Relaxed surfaces of Ag2CdGeS4 (Pna21)

Miller indices refer to the conventional cell with roughly a = 13.8 Å, b = 8.0 Å, c = 6.6 Å. A slab's termination, or an adsorbate's site, needn't be the most stable one. Unless it was free, the lattice is the bulk crystal's, which may come from another functional.

A (100) slab (8 Ag, 4 Cd, 4 Ge and 16 S atoms), relaxed in r2SCAN:
32
Lattice="6.6392 0 0 0 8.0412 0 0 0 25.8611" pbc="T T F"
S 6.004 3.672 6.947
S 5.956 0.034 7.168
Ag 3.848 4.169 7.907
Cd 3.629 0.041 7.951
S 2.245 2.089 8.017
Ge 0.001 1.932 8.123
Ag 6.448 5.75 8.307
S 2.431 6.011 8.726
Ag 3.318 2.118 10.349
S 5.884 2.058 10.257
S 5.502 6.072 10.721
Ge 3.275 6.08 10.8
Cd 0.031 0.089 11.634
Ag 0.057 4.023 11.652
S 2.582 4.202 11.78
S 2.586 7.974 11.751
S 5.901 0.181 14.081
S 5.905 3.953 14.11
Ag 3.376 0.002 14.209
Cd 3.351 4.11 14.227
S 2.182 2.052 15.14
Ge 6.595 2.059 15.061
Ag 6.638 6.139 15.512
S 2.564 6.079 15.604
S 5.751 1.99 17.135
Ag 3.128 1.73 17.554
Ge 3.32 5.953 17.738
S 5.564 6.11 17.844
Cd 0.31 4.062 17.911
Ag 0.529 0.148 17.954
S 2.637 4.055 18.693
S 2.684 7.693 18.915

A (210) slab (16 Ag, 8 Cd, 8 Ge and 32 S atoms), relaxed in r2SCAN with the first 24 atoms held:
64
Lattice="6.6392 0 0 0 21.2048 0 0 0 23.9352" pbc="T T F"
S 5.951 8.872 10.101
S 5.927 19.551 10.181
Ag 3.442 8.99 10.278
Cd 3.382 19.658 10.373
S 2.631 13.459 10.932
S 2.608 2.947 10.996
Ag 0.123 13.652 11.022
Cd 0.063 3.153 11.072
S 5.882 16.031 11.248
S 5.882 5.535 11.339
Ag 3.329 15.898 11.404
Ag 3.329 5.401 11.494
Ag 0.01 9.705 12.441
Ag 0.01 20.413 12.532
S 2.562 9.571 12.597
S 2.562 20.28 12.688
Ag 3.442 1.455 12.914
Cd 3.382 11.953 12.863
S 5.927 12.159 12.94
S 5.951 1.647 13.003
Cd 0.063 16.653 13.562
Ag 0.123 6.116 13.658
S 2.631 6.234 13.834
S 2.608 16.76 13.754
S 2.663 3.379 7.274
S 2.684 13.943 7.252
S 5.921 6.252 7.656
S 5.905 16.921 7.723
Ag 0.336 3.987 7.762
Ag 0.517 14.832 7.85
Cd 3.638 5.443 8.172
Ag 3.654 16.029 8.18
S 2.739 0.093 8.509
S 2.752 10.614 8.48
S 5.632 12.838 8.818
Cd 0.368 10.831 8.944
Ge 3.377 12.713 8.912
Ag 0.36 0.198 8.999
Ge 3.337 2.131 9.013
S 5.594 2.238 8.953
Ge 0.028 6.809 9.675
S 2.249 6.868 9.671
Ge 0.009 17.485 9.698
S 2.247 17.505 9.685
Ge 3.329 18.826 14.238
S 5.566 18.806 14.25
S 5.569 8.238 14.264
Ge 3.347 8.297 14.261
Ge 0.017 12.975 14.922
Ag 3.68 14.908 14.937
Ge 0.058 2.393 15.023
Cd 3.688 4.275 14.992
S 2.274 12.868 14.982
S 2.312 2.268 15.117
S 6.058 15.013 15.426
S 6.072 4.492 15.456
Cd 0.318 9.663 15.764
Ag 0.334 20.282 15.756
Ag 3.837 0.274 16.085
Ag 3.655 11.119 16.173
S 2.586 19.39 16.213
S 2.602 8.854 16.279
S 6.004 1.163 16.684
S 5.983 11.727 16.662

A (310) slab (24 Ag, 12 Cd, 12 Ge and 48 S atoms), relaxed in r2SCAN with the first 47 atoms held:
96
Lattice="6.6392 0 0 0 27.8019 0 0 0 28.2607" pbc="T T F"
Ag 3.442 1.113 11.197
S 5.951 1.318 11.249
S 2.631 5.98 11.2
Ge 3.342 8.101 11.229
S 5.567 8.071 11.24
Ag 3.442 14.993 11.185
Ag 0.01 26.637 11.246
S 2.562 26.535 11.424
S 5.882 11.801 12.879
S 2.247 2.41 13.032
S 2.608 9.194 13.03
Cd 0.063 23.138 12.967
Ge 0.022 2.416 13.064
S 5.927 4.522 13.097
Cd 0.063 9.411 13.066
Ag 3.329 11.698 13.057
S 2.608 23.28 13.135
Ag 0.01 16.104 13.175
Cd 3.382 18.391 13.166
S 5.927 18.607 13.202
Ge 3.342 25.386 13.168
S 5.567 25.392 13.199
Cd 3.382 4.664 13.265
S 2.562 16.001 13.353
S 5.882 1.267 14.808
Ag 3.329 1.165 14.986
Ag 0.123 12.809 15.046
Ge 0.022 19.701 15.002
S 2.247 19.731 14.992
S 5.951 21.822 15.031
S 2.631 26.484 14.983
Ag 0.123 26.689 15.035
Ag 0.01 5.812 15.243
Ag 3.442 8.09 15.195
S 5.951 8.296 15.246
S 2.631 12.957 15.198
S 5.567 15.048 15.237
Ge 3.342 15.078 15.227
Ag 3.442 21.971 15.183
S 2.562 5.71 15.421
S 5.882 18.778 16.876
Cd 0.063 2.314 16.964
S 2.247 9.387 17.03
S 2.608 16.172 17.027
Ge 0.022 9.394 17.061
Cd 0.063 16.388 17.063
Ag 3.329 18.676 17.054
S 5.917 22.408 7.16
S 2.562 19.292 7.294
Ag 3.81 21.35 7.673
Ag 0.381 20.298 7.75
S 2.233 23.202 8.818
S 5.579 18.424 8.947
Ge 6.63 23.339 9.015
S 5.935 11.806 9.135
S 2.702 16.225 9.105
Ge 3.32 18.366 9.119
S 5.956 25.452 9.087
S 2.651 8.965 9.284
Cd 0.321 16.504 9.569
Ag 0.292 9.565 9.735
Cd 3.624 11.169 9.749
Cd 3.617 25.028 9.729
Ag 3.322 22.043 10.844
S 5.9 22.12 10.796
Ag 0.099 19.678 10.877
Ge 0.021 12.742 11.014
S 2.239 12.806 11.001
S 2.648 19.486 10.968
S 5.92 14.842 11.123
Ag 0.281 6.073 11.547
Cd 3.688 11.331 16.756
S 2.583 2.486 17.03
S 6.068 11.556 17.133
Cd 3.461 25.373 17.143
Ge 3.342 4.584 17.212
S 5.575 4.566 17.23
S 6.032 25.5 17.221
Ag 0.097 22.96 17.29
S 2.672 22.936 17.411
Ag 0.381 6.287 18.439
Ag 3.692 7.643 18.379
Ag 3.705 0.879 18.499
Ag 0.614 20.055 18.521
S 5.948 8.472 18.895
S 2.626 5.519 19.05
Ge 0.09 26.717 18.988
S 6.073 1.005 19.069
S 2.351 26.672 19.058
S 2.866 19.744 19.316
Ge 3.435 21.859 19.251
S 5.682 21.825 19.369
Cd 0.43 23.609 20.424
Ag 3.733 25.1 20.504
S 6.062 25.804 20.916
S 2.708 22.905 21.089

A (011) slab (16 Ag, 8 Cd, 8 Ge and 32 S atoms), relaxed in r2SCAN with the first 26 atoms held:
64
Lattice="10.4278 0 0 0 13.8203 0 0 0 24.7281" pbc="T T F"
S 2.385 2.275 10.409
S 7.599 4.635 10.409
S 2.485 9.175 10.46
S 7.699 11.556 10.46
Cd 7.21 2.189 11.061
Cd 1.997 4.721 11.061
Ag 7.258 9.128 11.179
Ag 2.044 11.602 11.179
S 9.53 1.27 11.504
S 4.316 5.64 11.504
S 9.591 8.181 11.555
S 4.377 12.55 11.555
Ag 3.604 1.044 12.32
Ag 8.818 5.866 12.32
Ag 3.711 7.954 12.408
Ag 8.925 12.777 12.408
S 5.749 2.265 13.155
S 0.535 4.645 13.155
S 5.818 9.186 13.243
S 0.605 11.545 13.243
Ag 10.34 2.218 13.724
Ag 5.127 4.692 13.724
Cd 0.037 9.099 13.749
Cd 5.251 11.631 13.749
S 1.978 0.838 14.288
S 7.192 6.072 14.288
S 10.303 2.155 7.833
S 5.089 4.755 7.833
S 10.151 9.19 8.042
S 4.937 11.541 8.042
Ag 8.098 1.367 8.176
Ag 2.884 5.544 8.176
Ag 4.182 2.694 8.793
Ag 9.396 4.216 8.793
Cd 4.568 9.336 9.064
Cd 9.782 11.394 9.064
S 6.006 0.883 9.171
S 0.792 6.027 9.171
S 6.432 7.735 9.167
S 1.218 12.995 9.167
Ge 0.526 1.191 9.74
Ge 5.74 5.719 9.74
Ge 0.558 8.212 9.783
Ge 5.772 12.519 9.783
S 2.032 7.679 14.354
S 7.246 13.052 14.354
Ge 6.772 1.341 14.922
Ge 1.558 5.569 14.922
Ge 6.801 8.226 15.063
Ge 1.587 12.504 15.063
S 8.665 9.435 15.487
S 3.451 11.296 15.487
S 8.696 2.163 15.621
Cd 3.413 2.289 15.625
Cd 8.627 4.621 15.625
S 3.482 4.747 15.621
Ag 3.697 8.313 15.914
Ag 8.911 12.418 15.914
Ag 9.728 7.578 16.502
Ag 4.514 13.152 16.502
S 5.504 1.477 16.776
S 0.29 5.433 16.776
S 5.797 8.283 16.964
S 0.583 12.447 16.964
